Relaxed structures from a DFT study of a 5-layer stack of BN in Ab Ca Ac Ba Ab stacking; sites lettered from the bottom, anions in capitals

They can include metastable forms, forms that only their symmetry keeps from distorting, and reference structures, such as a clean host or a free molecule. Many lattices were held, and may come from another functional.

A free-standing sheet (5 B and 5 N atoms), relaxed in r2SCAN+rVV10:
10
Lattice="2.1632 -1.2489 0 2.1632 1.2489 0 0 0 27" pbc="T T F"
N 0 0 6.954
B 1.442 0 6.955
B 0 0 10.23
N 2.884 0 10.229
N 0 0 13.503
B 2.884 0 13.502
B 0 0 16.764
N 1.442 0 16.764
B 1.442 0 20.048
N 0 0 20.051

A free-standing sheet (5 B and 5 N atoms), relaxed in rev-vdW-DF2:
10
Lattice="2.1726 -1.2544 0 2.1726 1.2544 0 0 0 27" pbc="T T F"
N 0 0 6.959
B 1.448 0 6.96
B 0 0 10.228
N 2.897 0 10.228
N 0 0 13.504
B 2.897 0 13.503
B 0 0 16.762
N 1.448 0 16.762
N 0 0 20.048
B 1.448 0 20.046

A free-standing sheet (5 B and 5 N atoms), relaxed in optB86b-vdW:
10
Lattice="2.1739 -1.2551 0 2.1739 1.2551 0 0 0 27" pbc="T T F"
N 0 0 6.984
B 1.449 0 6.985
B 0 0 10.24
N 2.899 0 10.24
N 0 0 13.504
B 2.899 0 13.503
B 0 0 16.751
N 1.449 0 16.751
N 0 0 20.022
B 1.449 0 20.021

A free-standing sheet (5 B and 5 N atoms), relaxed in LDA:
10
Lattice="2.156 -1.2447 0 2.156 1.2447 0 0 0 27" pbc="T T F"
N 0 0 7.027
B 1.437 0 7.029
B 0 0 10.251
N 2.875 0 10.251
N 0 0 13.506
B 2.875 0 13.505
B 0 0 16.734
N 1.437 0 16.734
N 0 0 19.983
B 1.437 0 19.981
